Relaxed structures: P4/nmm BaHBr(001) on P3221 SiO2(01-11)

5 cells of BaHBr(001) on 3 of SiO2(01-11), with [2-10] along [10-1-1]; the film is strained by +2.4% and −4.2% in the plane and +1.4% along its normal. The learned potential PET-MAD placed the film on the substrate, for up to three pairs of terminations. DFT then relaxed up to 6 Å on each side of the interface, with the rest of the substrate held and the rest of the film rigid, and the same atoms of each slab alone.

The interface (30 Ba, 30 Br, 30 H, 108 O and 54 Si atoms), relaxed in r2SCAN+rVV10:
252
Lattice="7.311 6.8404 0 -7.311 6.8404 0 0 0 53.76" pbc="T T F"
O -1.329 5.478 6.593
O 3.545 5.478 6.593
O 1.108 12.318 6.593
O -3.066 3.472 7.392
O 1.808 3.472 7.392
O -0.629 10.313 7.392
Si -2.143 4.816 7.707
Si 2.731 4.816 7.707
Si 0.294 11.656 7.707
O -0.113 1.616 7.857
O -2.55 8.456 7.857
O 2.324 8.456 7.857
Si 1.31 2.265 8.277
Si -1.127 9.106 8.277
Si 3.747 9.106 8.277
O -5.008 7.83 8.406
O -0.134 7.83 8.406
O 4.74 7.83 8.406
O -3.228 5.864 8.496
O 1.646 5.864 8.496
O -0.791 12.705 8.496
Si -3.504 7.403 8.562
Si 1.37 7.403 8.562
Si 6.244 7.403 8.562
O -1.294 4.306 9.065
O 3.58 4.306 9.065
O 1.143 11.146 9.065
O 1.1 2.708 9.838
O -1.337 9.549 9.838
O 3.537 9.549 9.838
O -0.722 0.84 10.508
O -3.159 7.68 10.508
O 1.715 7.68 10.508
Si -1.28 4.703 10.596
Si 3.594 4.703 10.596
Si 1.157 11.543 10.596
O -5.162 5.973 10.88
O -0.288 5.973 10.88
O 4.586 5.973 10.88
Si 0.173 2.236 11.03
Si -2.264 9.077 11.03
Si 2.61 9.077 11.03
O -2.695 5.136 11.231
O 2.179 5.136 11.231
O -0.258 11.976 11.231
O -0.857 3.386 11.459
Si -3.714 6.329 11.45
Si 1.16 6.329 11.45
Si 6.034 6.329 11.45
O -3.294 10.226 11.459
O 1.58 10.226 11.459
O 1.107 1.922 12.286
O -1.33 8.762 12.286
O 3.544 8.762 12.286
O -3.767 6.646 13.026
O 1.107 6.646 13.026
O 5.981 6.646 13.026
Si 1.132 2.183 13.881
Si -1.305 9.024 13.881
Si 3.569 9.024 13.881
O -0.762 5.115 14.029
O 4.112 5.115 14.029
O 1.675 11.955 14.029
O -2.782 3.445 14.202
O 2.092 3.444 14.202
O -0.345 10.285 14.202
Si -4.701 6.402 14.317
Si 0.173 6.402 14.317
Si 5.047 6.402 14.317
O -0.345 2.519 14.432
O -2.782 9.36 14.432
O 2.092 9.36 14.432
O -5.636 7.689 14.604
O -0.762 7.689 14.604
O 4.112 7.689 14.604
Si -1.305 3.78 14.752
Si 3.569 3.78 14.752
Si 1.132 10.621 14.752
O -3.767 6.158 15.607
O 1.107 6.158 15.607
O 5.981 6.158 15.607
O -1.33 4.042 16.348
O 3.544 4.042 16.348
O 1.107 10.882 16.348
Si -3.742 6.419 17.203
Si 1.132 6.419 17.203
Si 6.006 6.419 17.203
O 1.675 2.51 17.351
O -0.762 9.351 17.351
O 4.112 9.351 17.351
O -0.345 0.84 17.523
O -2.782 7.68 17.523
O 2.092 7.68 17.523
Si -2.264 3.797 17.638
Si 2.61 3.797 17.638
Si 0.173 10.638 17.638
O -5.219 6.755 17.753
O -0.345 6.755 17.753
O 4.529 6.755 17.753
O -3.199 5.085 17.925
O 1.675 5.085 17.925
O -0.762 11.925 17.925
Si 1.132 1.176 18.074
Si -1.305 8.016 18.074
Si 3.569 8.016 18.074
O -1.33 3.553 18.929
O 3.544 3.553 18.929
O 1.107 10.393 18.929
O 1.107 1.437 19.669
O -1.33 8.277 19.669
O 3.544 8.277 19.669
Si -1.305 3.804 20.522
Si 3.572 3.832 20.526
Si 1.13 10.662 20.529
O -3.232 6.728 20.645
O 6.571 6.755 20.628
O 1.635 6.74 20.712
O -0.356 5.066 20.849
O -5.218 5.066 20.884
O 4.545 5.082 20.857
Si -2.303 8.016 20.935
Si 2.586 8.021 20.942
Si 0.189 1.193 20.96
O -2.794 4.121 21.038
O 2.098 4.164 21.087
O -0.35 10.996 21.071
O -3.21 9.321 21.241
O -0.742 2.484 21.269
O 1.668 9.318 21.251
Si -3.727 5.391 21.416
Si 1.107 5.396 21.448
Si -1.284 12.28 21.394
O -6.135 7.807 22.218
O 3.535 7.759 22.215
O -1.436 7.726 22.261
O -3.645 5.61 23.009
O 1.03 5.591 23.036
O 6.076 5.81 22.96
Si -1.241 8.042 23.82
Si -5.977 8.056 23.801
Si 3.727 8.114 23.762
O -2.539 2.525 23.857
O 4.242 4.306 23.89
O -0.195 9.281 23.893
O 1.616 11.138 23.946
O 2.252 2.543 24.077
Si 5.258 5.549 24.343
O -0.124 1.565 24.421
Si -4.518 5.394 24.38
O 2.326 8.583 24.446
Si 0.398 5.543 24.545
O -5.348 6.797 24.53
Si 1.197 9.726 24.508
O -0.555 4.176 24.614
O -0.697 6.774 24.609
O 4.271 6.851 24.575
O -2.6 8.572 24.563
Si -3.611 9.828 24.577
Si -1.184 2.737 24.677
O -1.202 12.103 25.62
O -3.769 4.894 25.657
O 1.484 5.628 25.664
Br -1.858 2.083 26.811
Br 3.532 3.652 26.78
Br 0.777 9.746 26.789
Br -5.212 7.244 27.566
Br -0.851 5.659 27.679
Ba 2.164 6.854 27.758
Ba -0.728 12.559 28.011
Ba -3.74 4.448 28.144
Ba -2.216 8.321 28.48
Ba 0.719 3.025 28.588
H 4.348 6.341 29.345
H 2.903 9.034 29.435
H 0.088 7.838 29.624
H -1.438 10.512 29.579
H 1.35 11.763 29.601
H -0.21 0.93 29.71
H 1.669 5.095 29.673
H -1.548 3.557 29.777
H -4.328 9.235 29.802
H -3.02 6.372 29.855
Ba -0.742 5.712 31.08
Ba -5.207 7.038 31.078
Ba 4.992 8.399 31.114
Ba 0.755 9.794 31.127
Ba 3.708 4.4 31.187
Br 0.707 2.967 32.235
Br -3.68 4.335 32.235
Br 2.169 7.071 32.235
Br -2.218 8.439 32.235
Br -0.756 12.543 32.235
Br 3.631 4.335 34.523
Br -0.756 5.703 34.523
Br -5.143 7.071 34.523
Br 5.093 8.439 34.523
Br 0.706 9.807 34.523
Ba 0.705 2.966 35.644
Ba -3.681 4.334 35.644
Ba 2.167 7.07 35.644
Ba -2.219 8.438 35.644
Ba -0.757 12.543 35.644
H -0.028 0.916 37.105
H -1.486 3.651 37.093
H 1.434 5.02 37.105
H -2.952 6.388 37.105
H 4.363 6.387 37.093
H -0.024 7.755 37.093
H -4.411 9.123 37.093
H 2.897 9.124 37.105
H -1.49 10.492 37.105
H 1.438 11.86 37.093
Ba 3.63 4.335 38.554
Ba -0.757 5.703 38.554
Ba -5.143 7.071 38.554
Ba 5.092 8.439 38.554
Ba 0.706 9.807 38.554
Br 0.707 2.967 39.675
Br -3.68 4.335 39.675
Br 2.169 7.071 39.675
Br -2.218 8.439 39.675
Br -0.756 12.543 39.675
Br 3.631 4.335 41.963
Br -0.756 5.703 41.963
Br -5.143 7.071 41.963
Br 5.093 8.439 41.963
Br 0.706 9.807 41.963
Ba 0.699 2.967 43.072
Ba -3.687 4.335 43.072
Ba 2.161 7.071 43.072
Ba -2.225 8.439 43.072
Ba -0.763 12.544 43.072
H -0.032 0.916 44.526
H -1.489 3.648 44.512
H 1.431 5.021 44.526
H -2.956 6.389 44.526
H 4.359 6.384 44.512
H -0.027 7.752 44.512
H -4.414 9.12 44.512
H 2.893 9.125 44.526
H -1.494 10.493 44.526
H 1.435 11.856 44.512
Ba 3.627 4.337 45.956
Ba -0.76 5.705 45.956
Ba -5.146 7.074 45.956
Ba 5.089 8.442 45.956
Ba 0.702 9.81 45.956
Br 0.702 2.97 47.161
Br -3.684 4.338 47.161
Br 2.165 7.074 47.161
Br -2.222 8.443 47.161
Br -0.76 12.547 47.161

The strained slab of P4/nmm BaHBr(001) alone (30 Ba, 30 Br and 30 H atoms), relaxed in r2SCAN+rVV10:
90
Lattice="7.311 6.8404 0 -7.311 6.8404 0 0 0 33.6" pbc="T T F"
Br 3.645 4.327 6.765
Br -0.739 5.694 6.768
Br -5.127 7.062 6.763
Br 5.108 8.431 6.764
Br 0.719 9.799 6.767
Ba 0.722 2.958 7.932
Ba -3.665 4.327 7.934
Ba 2.183 7.063 7.936
Ba -2.203 8.432 7.931
Ba -0.741 12.537 7.935
H -0.01 0.906 9.388
H -1.473 3.642 9.371
H 1.452 5.009 9.389
H -2.936 6.378 9.388
H 4.377 6.378 9.371
H -0.011 7.747 9.371
H -4.397 9.113 9.37
H 2.913 9.115 9.389
H -1.474 10.482 9.388
H 1.453 11.851 9.37
Ba 3.644 4.325 10.819
Ba -0.743 5.694 10.817
Ba -5.128 7.063 10.821
Ba 5.107 8.431 10.819
Ba 0.72 9.799 10.817
Br 0.72 2.957 11.935
Br -3.666 4.325 11.935
Br 2.182 7.061 11.935
Br -2.204 8.43 11.935
Br -0.742 12.534 11.935
Br 3.644 4.325 14.224
Br -0.742 5.693 14.224
Br -5.129 7.061 14.224
Br 5.106 8.43 14.224
Br 0.72 9.798 14.224
Ba 0.719 2.956 15.345
Ba -3.668 4.324 15.345
Ba 2.181 7.06 15.345
Ba -2.205 8.428 15.345
Ba -0.743 12.533 15.345
H -0.014 0.906 16.806
H -1.472 3.641 16.794
H 1.448 5.01 16.806
H -2.938 6.378 16.806
H 4.377 6.378 16.794
H -0.01 7.746 16.794
H -4.397 9.114 16.794
H 2.91 9.114 16.806
H -1.476 10.483 16.806
H 1.452 11.85 16.794
Ba 3.644 4.325 18.254
Ba -0.743 5.693 18.254
Ba -5.13 7.061 18.254
Ba 5.106 8.429 18.254
Ba 0.719 9.797 18.254
Br 0.72 2.957 19.376
Br -3.666 4.325 19.376
Br 2.182 7.061 19.376
Br -2.204 8.43 19.376
Br -0.742 12.534 19.376
Br 3.644 4.325 21.664
Br -0.742 5.693 21.664
Br -5.129 7.061 21.664
Br 5.106 8.43 21.664
Br 0.72 9.798 21.664
Ba 0.713 2.957 22.773
Ba -3.674 4.325 22.773
Ba 2.175 7.062 22.773
Ba -2.211 8.43 22.773
Ba -0.749 12.534 22.773
H -0.018 0.906 24.227
H -1.476 3.638 24.212
H 1.444 5.011 24.227
H -2.942 6.379 24.227
H 4.373 6.374 24.212
H -0.013 7.742 24.212
H -4.4 9.111 24.212
H 2.907 9.115 24.227
H -1.48 10.483 24.227
H 1.449 11.847 24.212
Ba 3.641 4.328 25.657
Ba -0.746 5.696 25.657
Ba -5.133 7.064 25.657
Ba 5.103 8.432 25.657
Ba 0.716 9.8 25.657
Br 0.716 2.961 26.862
Br -3.67 4.329 26.862
Br 2.179 7.065 26.862
Br -2.208 8.433 26.862
Br -0.746 12.537 26.862
